Relaxed point defects in LaPt3Al2 (P6/mmm)

Each is one defect in a periodic cell, named by the atoms that it adds and removes. Nearby atoms may have rearranged, and its site needn't be the most stable one. Unless it was free, the lattice is the bulk crystal's, which may come from another functional.

One Pt vacancy (Al18La9Pt26), relaxed in r2SCAN:
53
Lattice="-8.4637 -4.8865 0 8.4637 -4.8865 0 0 0 11.8462" pbc="T T T"
Al 0.017 -6.525 0
La -2.808 -4.887 0.006
La 2.821 -4.887 0.023
La 8.451 -4.887 0.006
Al 0.017 -3.248 0
Al 5.626 -3.248 0
Al -2.838 -1.639 0
Al -5.642 -6.499 0.088
Al -5.642 -3.274 0.088
Pt 1.397 -7.358 1.974
Pt -4.218 -7.302 1.974
Pt -1.411 -7.33 1.974
Pt -0.033 -4.887 1.974
Pt 5.676 -4.887 1.974
Pt -4.218 -2.471 1.974
Pt -1.411 -2.443 1.974
Pt 1.397 -2.415 1.974
Al -5.642 -6.499 3.861
Al 0.017 -6.525 3.949
La -2.808 -4.887 3.943
La 2.821 -4.887 3.926
La 8.451 -4.887 3.943
Al -5.642 -3.274 3.861
Al 0.017 -3.248 3.949
Al 5.626 -3.248 3.949
Al -2.838 -1.639 3.949
Pt -5.642 -4.887 5.771
Pt -1.411 -7.33 5.914
Pt 1.423 -7.327 5.95
Pt 4.219 -7.327 5.95
Pt 0.008 -4.887 5.916
Pt 5.635 -4.887 5.916
Pt -1.411 -2.443 5.914
Pt 1.423 -2.446 5.95
Pt 4.219 -2.446 5.95
Al -2.821 -8.142 7.898
Al 0 -6.518 7.898
Al -5.642 -6.41 7.898
La -2.799 -4.887 7.898
La 2.821 -4.887 7.898
La 8.442 -4.887 7.898
Al -5.642 -3.363 7.898
Al 0 -3.255 7.898
Al -2.821 -1.631 7.898
Pt 1.423 -7.327 9.845
Pt 4.219 -7.327 9.845
Pt 1.423 -2.446 9.845
Pt 4.219 -2.446 9.845
Pt -1.411 -7.33 9.881
Pt 0.008 -4.887 9.879
Pt 5.635 -4.887 9.879
Pt -1.411 -2.443 9.881
Pt -5.642 -4.887 10.024
